Relaxed crystal structures

EuBO3 (P21/m), relaxed in r2SCAN:
{"group": "P2_1/m", "cell": {"a": 4.016, "b": 4.991, "c": 6.238, "beta": 110}, "sites": [["Eu", "2e", 0.8434, 0.25, 0.7187], ["B", "2e", 0.745, 0.25, 0.2427], ["O", "2e", 0.9503, 0.25, 0.1093], ["O", "4f", 0.6704, 0.0134, 0.3293]]}

EuBO3 (P21/c), relaxed in r2SCAN:
{"group": "P2_1/c", "cell": {"a": 6.391, "b": 5.139, "c": 7.736, "beta": 108.01}, "sites": [["Eu", "4e", 0.2204, 0.2264, 0.1925], ["B", "4e", 0.2689, 0.7293, 0.5006], ["O", "4e", 0.1424, 0.5317, 0.3956], ["O", "4e", 0.2152, 0.5168, 0.9541], ["O", "4e", 0.4188, 0.6545, 0.6602]]}

LaBO3 (P21/m), relaxed in r2SCAN:
{"group": "P2_1/m", "cell": {"a": 7.956, "b": 5.23, "c": 6.572, "beta": 102.99}, "sites": [["La", "2e", 0.1269, 0.25, 0.2717], ["La", "2e", 0.634, 0.25, 0.1976], ["B", "2e", 0.0764, 0.25, 0.7689], ["B", "2e", 0.645, 0.25, 0.7515], ["O", "2e", 0.9779, 0.25, 0.9146], ["O", "4f", 0.1217, 0.0245, 0.6892], ["O", "2e", 0.6814, 0.25, 0.5613], ["O", "4f", 0.6262, 0.0215, 0.852]]}
